Relaxed structures: Fddd TiSi2(010) on P-421m AgYTe2(101)

6 cells of TiSi2(010) on 2 of AgYTe2(101), with [001] along [10-1]; the film is strained by −0.1% and −0.6% in the plane and +0.3% along its normal. The learned potential PET-MAD placed the film on the substrate, for up to three pairs of terminations. DFT then relaxed up to 6 Å on each side of the interface, with the rest of the substrate held and the rest of the film rigid, and the same atoms of each slab alone.

The interface (24 Ag, 72 Si, 48 Te, 36 Ti and 24 Y atoms), relaxed in r2SCAN+rVV10:
204
Lattice="0 8.4987 0 -14.2488 0 0 0 0 48" pbc="T T F"
Te -12.956 3.073 6.641
Te -5.831 3.073 6.641
Te -12.048 7.253 6.793
Te -4.923 7.253 6.793
Ag -11.047 1.191 7.543
Ag -3.922 1.191 7.543
Y -14.126 0.557 7.89
Y -7.002 0.557 7.89
Y -10.968 4.742 8.15
Y -3.844 4.742 8.15
Ag -14.207 4.212 8.89
Ag -7.082 4.212 8.89
Te -8.607 6.606 8.912
Te -1.482 6.606 8.912
Te -9.211 2.32 9.192
Te -2.087 2.32 9.192
Te -12.785 0.536 10.568
Te -5.661 0.536 10.568
Te -12.141 4.627 10.872
Te -5.016 4.627 10.872
Ag -10.642 7.089 10.855
Ag -3.518 7.089 10.855
Y -7.124 6.608 11.617
Y 0 6.608 11.617
Y -10.687 2.118 11.988
Y -3.562 2.118 11.988
Ag -7.124 1.607 12.774
Ag 0 1.607 12.774
Te -8.566 4.106 12.82
Te -1.442 4.106 12.82
Te -9.245 8.175 13.097
Te -2.12 8.175 13.097
Te -12.807 6.524 14.392
Te -5.682 6.524 14.392
Te -12.129 2.094 14.67
Te -5.004 2.094 14.67
Ag -10.687 4.593 14.716
Ag -3.562 4.593 14.716
Y -7.124 4.082 15.502
Y 0 4.082 15.502
Y -10.687 8.09 15.872
Y -3.562 8.09 15.872
Te -8.566 1.58 16.704
Te -1.442 1.58 16.704
Ag -7.124 7.579 16.658
Ag 0 7.579 16.658
Te -9.245 5.649 16.982
Te -2.12 5.649 16.982
Te -12.807 3.997 18.277
Te -5.682 3.997 18.277
Ag -10.687 2.067 18.6
Ag -3.562 2.067 18.6
Te -12.129 8.066 18.554
Te -5.004 8.066 18.554
Y -7.124 1.556 19.386
Y 0 1.556 19.386
Y -10.687 5.564 19.757
Y -3.562 5.564 19.757
Ag -7.124 5.053 20.542
Ag 0 5.053 20.542
Te -8.566 7.552 20.588
Te -1.442 7.552 20.588
Te -9.245 3.122 20.866
Te -2.12 3.122 20.866
Te -12.807 1.471 22.161
Te -5.682 1.471 22.161
Te -12.129 5.54 22.438
Te -5.004 5.54 22.438
Ag -10.687 8.039 22.485
Ag -3.562 8.039 22.485
Y -7.124 7.528 23.27
Y 0 7.528 23.27
Y -10.632 3.006 23.646
Y -3.54 3.05 23.596
Ag -7.266 2.441 24.346
Ag -0.005 2.53 24.399
Te -8.503 4.995 24.524
Te -1.408 5.042 24.497
Te -2.142 0.585 24.665
Te -9.276 0.542 24.836
Ag -11.06 5.596 25.737
Te -5.636 7.314 26.085
Te -12.933 7.676 26.098
Te -5.125 2.871 26.183
Ag -3.615 5.383 26.201
Te -12.125 3.076 26.321
Y -14.139 5.116 27.206
Y -6.967 4.819 27.338
Y -3.564 0.559 27.397
Y -10.797 0.646 27.711
Te -1.615 2.738 27.756
Te -9.36 6.534 27.965
Ag -0.229 0.503 28.624
Te -2.019 6.795 28.624
Te -8.858 2.789 28.716
Ag -6.311 7.353 28.851
Si -7.596 0.678 30.017
Si -5.371 5.05 29.965
Si -10.948 5.603 30.007
Si -12.41 0.818 30.103
Si -3.8 1.267 30.126
Si -0.05 4.587 30.122
Ti -1.742 2.776 30.534
Ti -6.468 2.844 30.615
Ti -11.165 2.975 30.587
Ti -13.554 7.024 30.589
Ti -8.844 7.101 30.626
Ti -4.052 7.133 30.66
Si -10.041 0.756 31.277
Si -2.908 4.949 31.269
Si -7.668 4.962 31.342
Si -0.555 0.654 31.356
Si -5.414 0.652 31.601
Si -13.615 2.766 31.704
Si -12.458 4.924 31.713
Si -6.499 7.053 31.842
Si -11.181 7.177 31.845
Si -8.847 2.847 31.942
Si -4.059 2.91 31.89
Si -1.721 7.055 31.949
Ti -2.924 0.681 32.634
Ti -10.038 4.961 32.616
Ti -5.304 4.956 32.644
Ti -12.429 0.713 32.679
Ti -7.686 0.726 32.69
Ti -0.556 4.957 32.678
Si -11.225 2.84 33.378
Si -6.471 2.841 33.404
Si -1.736 2.818 33.365
Si -13.593 7.078 33.383
Si -8.868 7.091 33.399
Si -4.113 7.069 33.396
Si -2.926 4.949 33.943
Si -7.674 4.955 33.946
Si -10.055 0.713 33.968
Si -5.296 0.71 34.049
Si -0.551 0.686 33.953
Si -12.412 4.958 34.101
Ti -13.611 2.822 34.666
Ti -8.857 2.833 34.695
Ti -4.105 2.825 34.695
Ti -11.227 7.087 34.701
Ti -6.487 7.078 34.692
Ti -1.732 7.071 34.699
Si -12.426 0.698 35.447
Si -7.676 0.698 35.447
Si -2.927 0.698 35.447
Si -10.051 4.947 35.447
Si -5.301 4.947 35.447
Si -0.552 4.947 35.447
Si -11.236 2.822 36.063
Si -6.487 2.822 36.063
Si -1.737 2.822 36.063
Si -13.611 7.072 36.063
Si -8.862 7.072 36.063
Si -4.112 7.072 36.063
Ti -10.05 0.698 36.778
Ti -5.301 0.698 36.778
Ti -0.551 0.698 36.778
Ti -12.425 4.947 36.778
Ti -7.676 4.947 36.778
Ti -2.926 4.947 36.778
Si -13.613 2.82 37.475
Si -8.864 2.82 37.475
Si -4.114 2.82 37.475
Si -11.239 7.069 37.475
Si -6.489 7.069 37.475
Si -1.739 7.069 37.475
Si -12.413 0.693 38.063
Si -7.663 0.693 38.063
Si -2.913 0.693 38.063
Si -10.038 4.943 38.063
Si -5.288 4.943 38.063
Si -0.539 4.943 38.063
Ti -11.238 2.831 38.818
Ti -6.489 2.831 38.818
Ti -1.739 2.831 38.818
Ti -13.613 7.08 38.818
Ti -8.864 7.08 38.818
Ti -4.114 7.08 38.818
Si -10.059 0.7 39.619
Si -5.309 0.7 39.619
Si -0.56 0.7 39.619
Si -12.434 4.949 39.619
Si -7.684 4.949 39.619
Si -2.934 4.949 39.619
Si -13.535 2.859 39.974
Si -8.786 2.859 39.974
Si -4.036 2.859 39.974
Si -11.161 7.109 39.974
Si -6.411 7.109 39.974
Si -1.661 7.109 39.974
Ti -12.455 0.658 40.834
Ti -7.705 0.658 40.834
Ti -2.956 0.658 40.834
Ti -10.08 4.908 40.834
Ti -5.33 4.908 40.834
Ti -0.581 4.908 40.834
Si -10.558 2.339 41.432
Si -5.809 2.339 41.432
Si -1.059 2.339 41.432
Si -12.933 6.589 41.432
Si -8.184 6.589 41.432
Si -3.434 6.589 41.432

The strained slab of Fddd TiSi2(010) alone (72 Si and 36 Ti atoms), relaxed in r2SCAN+rVV10:
108
Lattice="0 8.4987 0 -14.2488 0 0 0 0 25.6" pbc="T T F"
Si -12.065 0.358 7.127
Si -7.315 0.358 7.127
Si -2.566 0.358 7.127
Si -9.69 4.607 7.127
Si -4.941 4.608 7.127
Si -0.191 4.607 7.127
Ti -11.229 2.72 7.702
Ti -6.479 2.72 7.701
Ti -1.73 2.72 7.701
Ti -13.604 6.97 7.702
Ti -8.854 6.97 7.701
Ti -4.105 6.97 7.701
Si -9.919 0.668 8.363
Si -5.17 0.668 8.363
Si -0.42 0.668 8.363
Si -12.294 4.918 8.363
Si -7.544 4.918 8.363
Si -2.795 4.918 8.363
Si -13.601 2.82 8.866
Si -8.851 2.82 8.866
Si -4.102 2.82 8.866
Si -11.226 7.069 8.866
Si -6.476 7.069 8.866
Si -1.727 7.069 8.866
Ti -12.394 0.688 9.76
Ti -7.644 0.688 9.76
Ti -2.894 0.688 9.76
Ti -10.019 4.937 9.76
Ti -5.269 4.937 9.76
Ti -0.52 4.937 9.76
Si -11.183 2.793 10.432
Si -6.434 2.793 10.432
Si -1.684 2.793 10.432
Si -13.558 7.043 10.432
Si -8.809 7.043 10.432
Si -4.059 7.043 10.432
Si -10.006 0.676 11.025
Si -5.256 0.676 11.025
Si -0.507 0.676 11.025
Si -12.381 4.925 11.025
Si -7.631 4.925 11.025
Si -2.882 4.925 11.025
Ti -13.566 2.803 11.719
Ti -8.816 2.803 11.719
Ti -4.067 2.803 11.719
Ti -11.191 7.052 11.719
Ti -6.441 7.052 11.719
Ti -1.692 7.052 11.719
Si -12.376 0.676 12.497
Si -7.626 0.676 12.497
Si -2.877 0.676 12.497
Si -10.001 4.926 12.497
Si -5.251 4.926 12.497
Si -0.502 4.926 12.497
Si -11.186 2.801 13.112
Si -6.437 2.801 13.112
Si -1.687 2.801 13.112
Si -13.561 7.05 13.112
Si -8.812 7.05 13.112
Si -4.062 7.05 13.112
Ti -10 0.676 13.828
Ti -5.251 0.676 13.828
Ti -0.501 0.676 13.828
Ti -12.375 4.925 13.828
Ti -7.626 4.925 13.828
Ti -2.876 4.925 13.828
Si -13.563 2.798 14.525
Si -8.814 2.798 14.525
Si -4.064 2.798 14.525
Si -11.188 7.047 14.525
Si -6.439 7.047 14.525
Si -1.689 7.047 14.525
Si -12.363 0.672 15.113
Si -7.613 0.672 15.113
Si -2.863 0.672 15.113
Si -9.988 4.921 15.113
Si -5.238 4.921 15.113
Si -0.489 4.921 15.113
Ti -11.188 2.809 15.868
Ti -6.439 2.809 15.868
Ti -1.689 2.809 15.868
Ti -13.563 7.059 15.868
Ti -8.813 7.059 15.868
Ti -4.064 7.059 15.868
Si -10.009 0.678 16.669
Si -5.259 0.678 16.669
Si -0.51 0.678 16.669
Si -12.384 4.928 16.669
Si -7.634 4.928 16.669
Si -2.884 4.928 16.669
Si -13.485 2.837 17.024
Si -8.736 2.837 17.024
Si -3.986 2.837 17.024
Si -11.11 7.087 17.024
Si -6.361 7.087 17.024
Si -1.611 7.087 17.024
Ti -12.405 0.637 17.883
Ti -7.655 0.637 17.883
Ti -2.905 0.637 17.883
Ti -10.03 4.886 17.883
Ti -5.28 4.886 17.883
Ti -0.531 4.886 17.883
Si -10.508 2.318 18.482
Si -5.759 2.318 18.482
Si -1.009 2.318 18.482
Si -12.883 6.567 18.482
Si -8.133 6.567 18.482
Si -3.384 6.567 18.482
